Relaxed structures: amorphous SiO2/HfO2 with an oxide layer of 75% Yb and 25% P

Each slab has the added oxide between SiO2 below and HfO2 above. Learned potentials melted, quenched and relaxed it. DFT then relaxed only its middle, for up to 12 steps.

A slab (Hf24O110P2Si24Yb6), relaxed in r2SCAN:
166
Lattice="10.5 0 0 0 10.5 0 0 0 29" pbc="T T F"
O 0.204 5.249 5.071
O 2.096 7.242 5.204
O 9.776 2.42 5.326
O 10 7.893 5.426
O 7.37 8.236 5.409
O 7.091 1.838 5.471
O 4.869 7.239 5.54
O 8.949 10.359 5.535
Si 0.604 6.722 5.691
Si 10.411 3.842 5.908
Si 8.625 1.405 5.957
Si 3.409 7.758 6.049
Si 8.78 8.806 6.008
O 4.255 3.054 6.076
O 3.461 9.398 6.073
Si 6.324 7.329 6.262
Si 5.748 2.313 6.359
O 1.421 3.504 6.491
O 7.015 5.874 6.451
O 9.135 4.276 6.821
O 5.224 0.851 6.88
Si 2.862 2.906 6.997
Si 3.783 0.12 7.105
O 2.651 1.291 7.067
O 6.499 3.457 7.231
Si 7.624 4.631 7.275
O 0.657 6.54 7.309
O 3.221 7.095 7.527
O 8.755 1.414 7.601
O 6.136 8.044 7.725
O 8.639 8.682 7.656
Si 1.826 6.92 8.35
O 3.176 3.6 8.456
Si 7.291 8.768 8.616
O 3.758 9.966 8.566
O 7.843 4.937 8.839
O 7.026 10.352 8.863
Si 8.094 1.08 9.029
O 1.596 8.397 9.024
O 2.267 5.885 9.501
O 7.416 2.398 9.652
Si 2.31 4.26 9.699
Si 2.771 9.325 9.662
O 0.648 4.082 9.774
O 7.607 7.96 9.966
O 9.242 0.6 10.069
Si 7.53 3.953 10.118
O 9.885 6.543 10.443
O 2.079 0.041 10.506
Si 10.255 4.986 10.811
O 3.603 8.403 10.753
O 2.996 3.7 11.012
O 8.868 4.167 11.089
O 6.299 4.339 11.051
Si 8.712 7.534 11.1
Si 9.308 0.083 11.588
O 9.316 8.979 11.609
Si 1.66 10.496 12.071
O 0.708 5.093 12.162
O 0.182 0.583 12.3
O 8.074 6.752 12.318
Si 3.149 8.117 12.281
O 8.191 0.898 12.503
O 1.752 8.915 12.523
O 5.43 1.473 12.558
Yb 3.785 2.842 12.649
O 3.17 6.574 12.77
Yb 6.943 5.103 12.858
O 6.521 9.518 12.943
O 2.707 0.853 12.974
Si 6.664 0.638 13.069
O 4.147 8.886 13.353
P 0.75 4.53 13.613
O 10.025 3.68 13.74
O 4.771 4.515 13.686
O 5.567 6.893 13.706
O 2.036 3.677 13.872
Si 4.169 5.995 13.932
Si 5.775 8.52 13.997
O 7.336 3.605 14.234
O 0.809 5.681 14.588
Hf 3.573 0.022 14.658
O 6.845 1 14.692
Yb 8.964 2.166 14.706
O 7.31 8.187 14.892
O 4.015 1.909 15.237
O 5.293 9.434 15.349
O 3.611 6.192 15.425
O 1.974 9.976 15.449
O 9.089 10.442 15.624
O 0.328 1.925 15.75
Yb 6.05 2.981 15.692
O 8.977 6.627 15.956
Yb 2.161 2.796 16.069
P 7.616 7.193 16.093
Hf 7.244 10.081 16.149
O 6.436 6.25 16.301
Yb 0.832 6.801 16.389
O 7.98 2.641 16.617
Hf 0.336 0.086 16.701
Hf 4.417 6.076 17.28
O 7.514 8.269 17.259
O 5.289 4.188 17.447
O 0.382 8.656 17.414
O 2.162 4.361 17.455
O 6.572 0.636 17.649
O 2.057 1.092 17.562
O 2.739 7.309 17.768
O 0.172 6.077 18.174
O 9.72 0.691 18.268
Hf 8.589 2.242 18.422
O 5.198 7.622 18.374
O 9.864 3.593 18.785
Hf 1.075 4.467 19.112
O 4.09 5.588 19.319
Hf 7.059 7.674 19.3
Hf 0.324 7.771 19.266
O 4.133 9.927 19.337
Hf 2.583 0.892 19.387
O 4.318 2.142 19.374
O 8.959 7.771 19.384
Hf 5.719 0.642 19.454
Hf 5.357 4.111 19.491
Hf 3.475 7.834 19.495
O 6.948 2.469 19.791
O 6.756 5.767 19.894
O 1.798 9.301 19.885
O 1.746 2.602 19.97
O 1.734 6.301 20.034
O 6.836 9.532 19.999
O 0.311 0.751 21.583
O 5.559 0.75 21.584
O 0.31 4.249 21.58
O 5.559 4.25 21.586
O 5.56 7.749 21.582
O 0.309 7.756 21.582
O 8.088 0.748 21.783
O 2.839 0.754 21.777
O 8.086 4.247 21.779
O 2.838 4.253 21.779
O 2.837 7.755 21.774
O 8.087 7.751 21.781
Hf 1.724 2.503 22.066
Hf 6.973 2.497 22.069
Hf 1.724 6.005 22.063
Hf 6.974 5.999 22.068
Hf 1.721 9.504 22.064
Hf 6.973 9.5 22.069
Hf 9.561 0.749 23.171
Hf 4.307 0.751 23.169
Hf 9.561 4.248 23.166
Hf 4.31 4.252 23.17
Hf 4.307 7.753 23.166
Hf 9.56 7.752 23.169
O 0.355 2.503 23.539
O 5.604 2.5 23.543
O 0.356 6.004 23.536
O 5.606 6.004 23.542
O 0.351 9.504 23.538
O 5.598 9.5 23.536
O 3.162 2.504 23.595
O 8.414 2.5 23.596
O 3.164 6.005 23.59
O 8.416 5.999 23.591
O 3.157 9.504 23.593
O 8.409 9.5 23.601

A slab (Hf24O110P2Si24Yb6), relaxed in r2SCAN:
166
Lattice="10.5 0 0 0 10.5 0 0 0 29" pbc="T T F"
O 7.592 0.254 5.092
O 5.003 0.852 5.082
O 8.409 8.034 5.097
O 10.147 10.115 5.318
O 2.281 0.068 5.368
O 4.732 4.597 5.532
O 7.334 5.437 5.469
O 6.743 2.852 5.637
Si 8.635 9.6 5.619
Si 6.46 1.243 5.752
O 3.147 2.494 5.835
O 2.041 4.934 5.805
Si 3.574 0.929 5.88
O 9.927 5.965 5.902
Si 8.407 6.592 5.927
Si 6.264 4.363 6.087
Si 3.355 4.049 6.22
Si 0.918 10.482 6.266
Si 0.693 5.272 6.673
O 0.814 1.424 6.989
O 8.428 9.501 7.229
O 6.341 0.931 7.344
O 0.218 3.897 7.338
O 3.861 0.274 7.356
O 7.872 6.981 7.42
O 5.873 8.886 7.535
O 0.94 9.397 7.47
O 6.105 4.55 7.719
O 3.555 4.084 7.846
O 1.153 6.205 7.901
Si 7.405 8.448 7.924
Si 5.293 10.36 7.997
Si 0.314 2.493 8.079
O 9.287 2.164 8.472
Si 4.897 4.13 8.759
Si 0.96 9.592 9.094
Si 0.7 6.576 9.42
O 5.304 2.747 9.478
O 7.602 8.234 9.526
O 10.094 10.352 9.533
O 1.05 2.563 9.554
O 9.601 6.381 9.647
O 5.226 10.301 9.618
Si 9.068 1.095 9.689
O 1.059 8.126 9.719
O 2.178 10.499 9.695
O 7.605 0.53 9.901
O 4.744 5.285 9.886
O 1.58 5.669 10.433
Si 8.281 6.988 10.412
O 7.193 5.769 10.573
Si 6.359 0.036 10.772
O 9.435 1.943 11.04
Si 4.962 2.556 11.049
Si 2.633 0.657 11.103
O 3.405 2.114 11.068
Si 0.462 2.462 11.096
Si 5.724 5.453 11.197
O 5.778 1.309 11.674
O 5.503 3.866 11.844
O 8.669 7.582 11.832
O 1.228 1.188 11.889
O 0.591 3.8 11.929
Si 1.526 5.14 11.965
O 6.542 9.576 12.031
O 3.414 10.166 12.042
O 5.351 6.266 12.491
O 2.862 4.891 12.743
O 0.587 6.269 12.734
O 0.773 8.751 13.181
Yb 7.903 8.58 13.414
Yb 4.839 10.463 13.445
P 0.611 7.388 13.766
Yb 4.59 4.73 13.887
Yb 0.836 0.269 14.043
O 4.921 2.298 14.278
O 9.188 10.015 14.309
O 5.811 8.712 14.361
O 9.764 7.245 14.563
O 2.865 10.145 14.712
O 1.529 2.439 14.828
O 1.708 7.112 14.797
O 5.973 5.921 15.164
O 7.281 1.606 15.319
Si 5.927 7.488 15.461
Si 5.758 1.908 15.592
O 10.325 1.248 15.95
P 0.549 2.625 15.948
O 10.156 3.876 15.913
O 3.551 5.041 15.867
O 7.49 7.9 15.985
Yb 8.511 0.197 16.169
O 5.14 0.484 16.245
O 4.499 7.723 16.313
Hf 3.602 9.64 16.423
Hf 2.573 6.601 16.519
Hf 9.375 7.329 16.562
O 5.461 2.795 16.941
O 9.865 9.058 17.259
O 1.066 2.824 17.441
O 0.606 6.243 17.416
O 2.314 8.482 17.459
O 2.743 0.582 17.589
Yb 4.67 4.628 17.687
O 8.573 5.917 17.77
O 8.758 2.758 17.942
Hf 9.972 4.338 18.005
Hf 4.528 1.369 18.249
O 7.725 9.919 18.185
O 3.092 5.888 18.363
O 4.626 9.752 18.555
O 3.544 3.119 18.767
O 6.324 4.455 19.107
O 6.083 7.499 19.148
Hf 9.63 9.676 19.23
O 0.768 0.49 19.328
Hf 1.773 2.352 19.331
Hf 2.382 9.607 19.263
O 6.098 1.23 19.443
Hf 7.552 2.653 19.45
O 0.947 4.359 19.475
Hf 7.421 6.131 19.455
Hf 1.636 6.52 19.513
Hf 6.39 9.437 19.483
O 0.684 8.307 19.551
O 3.266 0.94 19.991
O 8.72 0.934 20.021
O 8.747 4.425 19.952
O 3.148 7.86 20.03
O 8.563 8.005 19.961
O 2.123 2.662 21.547
O 2.119 9.657 21.547
O 7.372 2.665 21.558
O 2.12 6.166 21.551
O 7.368 6.168 21.564
O 7.366 9.661 21.56
O 4.652 2.661 21.748
O 4.651 6.161 21.745
O 9.899 2.663 21.752
O 9.897 6.163 21.752
O 4.648 9.659 21.753
O 9.895 9.658 21.756
Hf 3.538 0.909 22.03
Hf 8.787 0.91 22.042
Hf 3.537 4.41 22.03
Hf 8.784 4.411 22.044
Hf 3.534 7.909 22.033
Hf 8.781 7.911 22.046
Hf 0.877 2.659 23.135
Hf 6.122 2.659 23.142
Hf 0.871 6.159 23.138
Hf 6.116 6.16 23.145
Hf 0.875 9.657 23.137
Hf 6.12 9.659 23.145
O 2.17 0.907 23.501
O 7.417 0.912 23.513
O 2.17 4.406 23.504
O 7.416 4.408 23.519
O 2.17 7.912 23.511
O 7.416 7.915 23.524
O 4.975 0.911 23.564
O 10.23 0.911 23.564
O 4.973 4.413 23.561
O 10.229 4.413 23.566
O 4.973 7.907 23.564
O 10.228 7.907 23.568

A slab (Hf24O110P2Si24Yb6), relaxed in r2SCAN:
166
Lattice="10.5 0 0 0 10.5 0 0 0 29" pbc="T T F"
O 1.678 7.81 5.002
O 2.26 10.498 5.235
O 1.025 2.388 5.445
O 1.518 5.007 5.5
O 9.948 6.637 5.467
O 4.038 8.484 5.654
O 7.526 5.428 5.773
Si 1.042 6.544 5.784
Si 2.509 8.99 5.76
Si 2.102 1.363 6.11
O 3.497 2.172 6.1
O 5.216 6.1 6.135
O 5.747 3.474 6.175
Si 0.705 3.779 6.22
O 9.637 4.157 6.193
O 5.687 0.768 6.26
Si 9.001 5.64 6.322
Si 6.244 4.941 6.621
Si 4.978 2.168 6.715
Si 4.938 7.596 6.663
O 6.199 8.6 6.935
O 2.074 9.091 7.313
O 1.365 6.654 7.383
Si 6.011 10.142 7.401
O 1.629 1.094 7.659
O 0.963 3.523 7.822
O 8.922 6.267 7.814
O 4.189 7.248 8.031
O 7.383 0.137 8.069
O 9.574 1.588 8.118
O 6.573 4.87 8.228
Si 1.471 7.997 8.308
O 4.911 2.234 8.358
O 4.709 10.22 8.427
Si 0.591 2.062 8.462
O 10.448 8.305 8.735
Si 8.236 1.189 8.937
O 7.492 2.64 8.993
Si 6.252 3.553 9.095
Si 9.11 7.29 9.134
Si 4.546 0.946 9.413
Si 3.947 7.398 9.638
O 7.844 8.029 9.633
O 2.409 7.916 9.653
O 0.695 1.983 10.043
O 3.2 1.125 10.218
O 8.574 0.715 10.42
O 5.812 1.099 10.359
O 3.991 5.951 10.351
O 9.649 6.254 10.408
O 5.563 3.874 10.458
O 4.952 8.346 10.545
O 3.114 3.611 11.222
Si 4.344 4.654 11.22
Yb 10.214 1.008 11.587
Si 3.027 2.032 11.594
Si 9.428 5.78 11.911
Si 5.88 1.184 11.972
Si 5.512 8.722 12.014
O 8.181 4.714 12.187
O 6.238 10.138 12.345
O 1.693 1.717 12.378
O 6.957 2.259 12.421
O 4.39 1.628 12.45
O 0.289 5.271 12.635
O 4.849 4.944 12.698
O 6.424 7.609 12.812
O 9.5 2.593 12.865
O 4.143 8.826 12.912
Si 8.054 3.299 13.007
O 9.011 7.047 12.979
Si 7.712 7.451 13.804
O 10.352 0.373 14.007
Yb 0.75 2.367 14.191
O 3.164 6.783 14.22
Yb 1.166 6.007 14.301
Si 3.717 8.291 14.346
Yb 5.147 5.612 14.532
O 7.531 3.522 14.559
O 2.653 1.427 14.728
O 7.962 8.727 14.859
O 2.588 9.325 14.902
O 2.159 4.102 14.974
O 7.115 6.451 15.009
O 4.977 8.093 15.389
P 2.643 0.237 15.591
O 10.086 3.608 15.571
O 0.145 7.432 15.596
Yb 9.772 9.823 15.579
O 4.239 4.679 16.218
O 8.152 0.92 16.339
Hf 8.437 2.97 16.265
O 1.321 0.228 16.412
O 3.949 0.239 16.394
P 2.749 4.45 16.356
Hf 6.662 8.084 16.381
O 1.997 5.784 16.686
Hf 0.186 6.453 17.311
O 2.422 3.526 17.523
O 7.135 3.904 17.745
O 8.872 7.39 17.67
O 6.247 6.781 17.83
O 6.269 9.383 17.91
O 9.575 2.083 17.986
O 9.65 4.87 18.056
O 9.679 9.867 18.077
Hf 4.459 0.171 18.325
O 2.773 9.387 18.27
Hf 8.041 0.662 18.417
O 6.032 1.455 18.535
Hf 7.844 5.748 18.474
Yb 1.11 0.465 18.551
O 3.178 1.46 18.998
O 0.799 7.313 18.979
Hf 6.352 3.14 19.567
Hf 2.575 3.281 19.61
Hf 9.799 3.292 19.592
Hf 9.505 8.47 19.566
O 4.286 7.142 19.687
Hf 2.575 8.126 19.687
Hf 6.003 8.117 19.653
O 8.066 2.031 19.917
O 0.877 2.086 19.852
O 4.496 3.984 19.965
O 7.842 7.17 19.955
O 7.949 9.752 20.015
O 0.998 4.54 20.086
O 7.882 4.533 20.111
O 0.861 9.545 20.146
O 4.627 9.679 20.097
O 2.689 3.262 21.731
O 6.191 3.263 21.732
O 9.691 3.264 21.734
O 2.691 8.512 21.72
O 6.188 8.515 21.72
O 9.691 8.518 21.718
O 2.69 0.539 21.914
O 6.19 0.539 21.918
O 9.69 0.543 21.916
O 2.691 5.786 21.925
O 6.191 5.787 21.924
O 9.691 5.789 21.914
Hf 0.94 4.672 22.215
Hf 4.44 4.673 22.216
Hf 7.941 4.672 22.216
Hf 0.939 9.924 22.202
Hf 4.439 9.923 22.2
Hf 7.94 9.926 22.201
Hf 2.69 2.005 23.31
Hf 6.19 2.005 23.312
Hf 9.691 2.005 23.314
Hf 2.691 7.261 23.307
Hf 6.191 7.261 23.306
Hf 9.691 7.26 23.301
O 0.94 0.855 23.733
O 4.439 0.856 23.73
O 7.94 0.856 23.734
O 0.941 3.298 23.687
O 4.439 3.298 23.685
O 7.939 3.298 23.688
O 0.936 6.111 23.736
O 4.441 6.111 23.739
O 7.944 6.112 23.736
O 0.939 8.551 23.672
O 4.438 8.552 23.674
O 7.937 8.551 23.67

A slab (Hf24O110P2Si24Yb6), relaxed in r2SCAN:
166
Lattice="10.5 0 0 0 10.5 0 0 0 29" pbc="T T F"
O 5.72 2.302 5.13
O 0.426 2.668 5.065
O 3.056 2.138 5.187
O 8.345 2.953 5.217
O 6.562 4.777 5.696
Si 6.883 3.196 5.825
Si 9.728 3.36 5.925
Si 4.426 1.811 5.978
Si 1.737 2.535 6.021
O 4.343 6.039 6.02
O 10.031 4.957 6.051
O 3.531 8.483 6.098
O 1.696 6.511 6.199
O 4.562 0.267 6.354
Si 3.181 6.99 6.6
Si 5.746 5.693 6.744
O 1.871 3.975 6.789
Si 0.891 5.282 6.891
O 1.403 1.349 7.097
O 6.633 6.939 7.232
Si 4.098 9.515 7.221
O 4.299 2.592 7.401
O 6.863 2.815 7.42
O 9.836 2.84 7.48
O 9.449 0.381 7.955
Si 0.095 1.511 8.052
O 5.412 4.876 8.106
O 10.302 8.163 8.052
O 5.341 8.984 8.11
Si 5.512 3.273 8.22
O 3.284 7.019 8.235
O 7.892 8.933 8.282
O 0.522 5.616 8.429
Si 6.588 8.017 8.437
O 2.936 9.624 8.373
Si 9.361 9.4 8.572
Si 0.302 7.038 9.132
Si 2.935 8.273 9.299
O 0.679 1.591 9.575
O 5.229 2.642 9.672
O 6.5 7.38 9.904
O 1.541 7.735 9.888
O 9.652 9.489 10.17
O 9.805 6.856 10.421
O 7.161 3.904 10.686
O 3.695 8.707 10.657
Si 0.611 2.039 11.132
Si 5.902 3.008 11.095
Si 9.582 8.259 11.235
O 9.787 2.851 11.389
Si 6.747 7.526 11.504
O 1.907 2.925 11.636
O 6.464 1.584 11.771
O 8.155 8.155 11.887
O 5.781 8.675 12.117
O 0.733 0.72 12.197
O 4.948 3.726 12.174
Yb 8.493 4.176 12.151
O 6.651 6.116 12.233
Si 4.175 8.545 12.19
O 10.483 8.762 12.483
O 8.621 0.301 12.759
O 3.774 7.157 12.831
Si 10.119 10.291 12.982
Si 7.307 1.202 13.074
Si 2.015 3.316 13.205
Yb 4.996 5.459 13.28
O 3.855 9.85 13.257
O 2.406 4.897 13.471
O 9.402 5.596 13.502
O 7.827 2.617 13.779
O 3.15 2.432 14.001
O 0.669 2.853 13.997
O 6.386 0.323 14.096
Yb 2.127 0.475 14.385
Si 5.004 10.122 14.524
O 0.064 10.225 14.539
O 7.207 5.206 14.777
P 8.662 5.805 14.795
Si 2.513 5.454 15.023
O 4.078 5.887 15.274
O 8.83 7.206 15.308
O 5.083 8.695 15.272
O 1.736 6.832 15.375
O 4.154 0.639 15.466
O 5.636 3.04 15.601
Hf 7.533 3.256 15.77
Yb 0.141 8.319 15.835
O 2.217 4.145 15.923
O 9.247 4.768 15.876
O 2.115 9.335 15.93
Hf 3.774 2.635 15.996
Yb 0.304 3.01 16.047
Hf 3.535 7.84 16.174
O 1.908 1.519 16.378
O 8.892 1.844 16.5
O 10.436 7.185 17.647
O 7.334 3.982 17.729
O 7.681 9.274 17.742
O 0.18 9.87 17.723
Hf 2.184 0.032 17.843
O 4.114 3.671 17.767
O 3.768 6.672 17.776
O 3.61 9.103 17.843
O 0.058 4.111 17.915
O 7.398 6.561 17.937
Hf 8.828 0.299 18.044
Yb 5.515 5.515 18.124
Hf 9.171 5.69 18.188
O 4.186 1.038 18.285
O 6.769 1.204 18.268
P 5.505 0.773 19.04
O 1.835 1.822 19.027
O 9.095 1.892 19.339
Hf 7.365 8.105 19.328
Hf 0.256 8.271 19.417
Hf 3.565 2.971 19.49
Hf 0.32 3.08 19.529
Hf 7.331 3.054 19.502
Hf 3.568 7.917 19.457
O 5.519 7.245 19.595
O 1.816 7.105 19.717
O 5.612 9.911 19.72
O 9.102 7.059 19.753
O 1.99 9.674 19.769
O 5.601 4.362 19.905
O 8.937 4.402 19.904
O 9.026 9.692 19.872
O 2.047 4.191 19.974
O 5.461 1.886 20.104
O 0.264 8.526 21.545
O 3.765 8.527 21.545
O 7.269 8.522 21.547
O 0.264 3.275 21.555
O 3.766 3.275 21.552
O 7.274 3.272 21.556
O 7.267 0.55 21.736
O 0.264 0.553 21.739
O 3.768 0.553 21.741
O 0.262 5.8 21.747
O 3.764 5.799 21.748
O 7.266 5.799 21.748
Hf 2.012 4.685 22.038
Hf 5.514 4.687 22.039
Hf 9.014 4.682 22.042
Hf 2.014 9.938 22.025
Hf 5.516 9.936 22.029
Hf 9.015 9.932 22.025
Hf 0.264 2.018 23.135
Hf 3.767 2.022 23.134
Hf 7.267 2.015 23.134
Hf 0.263 7.274 23.131
Hf 3.762 7.275 23.132
Hf 7.265 7.272 23.134
O 2.016 3.312 23.509
O 5.514 3.313 23.509
O 9.015 3.309 23.517
O 2.011 8.566 23.497
O 5.511 8.567 23.503
O 9.015 8.565 23.503
O 2.015 0.871 23.554
O 5.519 0.871 23.557
O 9.013 0.866 23.555
O 2.012 6.125 23.562
O 5.514 6.127 23.561
O 9.012 6.123 23.564

A slab (Hf24O110P2Si24Yb6), relaxed in r2SCAN:
166
Lattice="10.5 0 0 0 10.5 0 0 0 30" pbc="T T F"
O 8.34 2.939 5.438
O 9.342 5.638 5.678
O 2.795 9.296 5.869
O 4.373 0.968 6.026
O 0.444 3.66 6.036
O 0.24 7.899 6.002
Si 9.357 4.074 6.124
O 2.63 5.498 6.143
O 7.881 7.636 6.399
O 5.598 9.187 6.449
Si 9.432 7.019 6.545
O 2.979 3.093 6.643
O 5.832 3.13 6.567
Si 4.148 9.952 6.574
O 5.072 6.774 6.736
Si 1.552 8.604 6.741
Si 7.42 2.819 6.846
Si 1.805 4.212 6.768
Si 4.413 2.364 6.875
Si 6.339 7.835 7.013
Si 3.541 6.37 7.191
O 8.438 3.956 7.522
O 2.469 7.542 7.606
O 0.802 9.751 7.605
O 7.462 1.465 7.78
O 9.897 6.681 8.085
O 1.189 4.68 8.225
O 3.784 10.035 8.166
O 4.423 2.023 8.463
O 3.766 5.393 8.466
O 6.7 7.83 8.59
Si 0.62 0.262 8.844
O 9.77 1.144 8.831
O 1.883 1.278 8.845
Si 3.447 0.871 9.028
Si 0.252 5.694 9.086
Si 8.202 1.289 9.234
O 1.589 6.34 9.914
O 7.862 2.672 9.986
Si 3.193 5.865 9.954
O 9.593 5.216 10.122
Si 6.008 7.475 10.08
O 0.676 9.812 10.143
O 4.475 6.891 10.228
O 7.95 0.097 10.327
O 3.866 0.856 10.574
O 7.15 6.46 10.698
O 5.845 8.857 10.924
O 3.207 4.692 11.082
Si 8.456 5.648 11.229
Si 7.376 2.809 11.52
O 5.79 2.541 11.579
Si 0.865 9.813 11.755
Si 8.327 0.128 11.937
Si 4.492 1.59 11.867
O 7.926 4.261 11.999
O 1.629 0.579 12.293
O 9.747 9.973 12.337
O 8.171 1.68 12.382
O 9.232 6.332 12.446
O 1.175 8.394 12.386
Si 2.768 4.091 12.534
Si 5.78 9.402 12.45
O 3.465 2.591 12.638
O 4.973 0.296 12.73
O 1.206 3.783 12.848
O 7.344 9.7 12.808
O 5.284 8.274 13.438
Yb 10.065 7.94 13.606
O 3.289 5.114 13.697
Yb 9.948 4.604 13.876
Yb 1.371 1.726 14.008
O 0.919 6.25 14.199
O 9.925 2.457 14.542
Si 2.494 6.131 14.678
O 3.26 7.533 14.782
Si 4.81 7.992 14.962
O 9.017 6.381 15.129
O 2.669 2.592 15.42
O 1.8 0.178 15.517
O 5.386 2.345 15.47
O 5.724 6.777 15.525
O 0.268 8.411 15.589
O 7.484 3.969 15.941
O 4.861 9.269 15.957
O 10.476 4.426 16.106
Yb 3.773 0.866 16.228
O 2.181 5.731 16.236
O 7.827 8.562 16.314
O 7.519 1.613 16.385
P 6.484 2.842 16.362
Hf 0.189 6.537 16.381
Hf 9.46 2.739 16.47
Hf 7.45 6.646 16.469
Yb 2.098 3.634 17.046
Hf 0.975 9.678 16.998
O 9.669 0.294 17.068
Hf 7.657 10.249 17.245
O 0.535 2.342 17.711
O 5.95 3.196 17.742
O 2.94 9.873 17.743
O 9.201 6.202 17.837
O 0.72 7.79 18.002
O 3.471 1.989 18.117
O 6.526 7.075 18.216
O 5.906 10.41 18.202
O 3.601 4.67 18.274
Yb 4.733 8.565 18.255
O 8.67 2.878 18.373
Hf 9.851 1.191 19.04
O 3.456 7.082 19.072
O 0.932 0.037 19.239
O 8.181 10.491 19.189
P 3.053 5.67 19.339
O 1.522 5.498 19.398
Hf 2.868 0.542 19.487
Hf 4.81 3.33 19.494
Hf 10.275 6.722 19.451
O 6.368 4.856 19.94
Hf 7.89 3.526 20.081
Hf 7.238 6.841 20.098
O 4.245 9.788 20.063
O 6.364 2.109 20.156
O 9.005 7.987 20.155
Hf 6.332 0.005 20.277
O 8.969 5.329 20.449
O 6.311 8.534 20.364
O 3.786 5.053 20.544
O 3.772 1.983 20.587
O 9.224 2.029 20.671
O 2.458 0.058 22.2
O 7.708 0.057 22.19
O 2.458 3.556 22.199
O 7.709 3.556 22.189
O 2.459 7.055 22.201
O 7.71 7.055 22.189
O 4.983 0.052 22.395
O 10.235 0.051 22.391
O 4.983 3.551 22.395
O 10.236 3.553 22.39
O 4.984 7.051 22.393
O 10.237 7.053 22.388
Hf 3.87 1.802 22.687
Hf 9.123 1.802 22.675
Hf 3.87 5.301 22.686
Hf 9.122 5.302 22.674
Hf 3.872 8.801 22.685
Hf 9.123 8.801 22.674
Hf 1.206 0.051 23.782
Hf 6.46 0.05 23.777
Hf 1.205 3.551 23.782
Hf 6.46 3.551 23.776
Hf 1.205 7.051 23.782
Hf 6.459 7.05 23.776
O 7.753 1.804 24.147
O 7.752 5.303 24.145
O 7.752 8.803 24.144
O 0.059 1.802 24.203
O 2.5 1.805 24.159
O 5.313 1.801 24.208
O 0.058 5.303 24.204
O 2.5 5.302 24.158
O 5.312 5.301 24.207
O 0.058 8.8 24.204
O 2.5 8.804 24.156
O 5.312 8.8 24.207
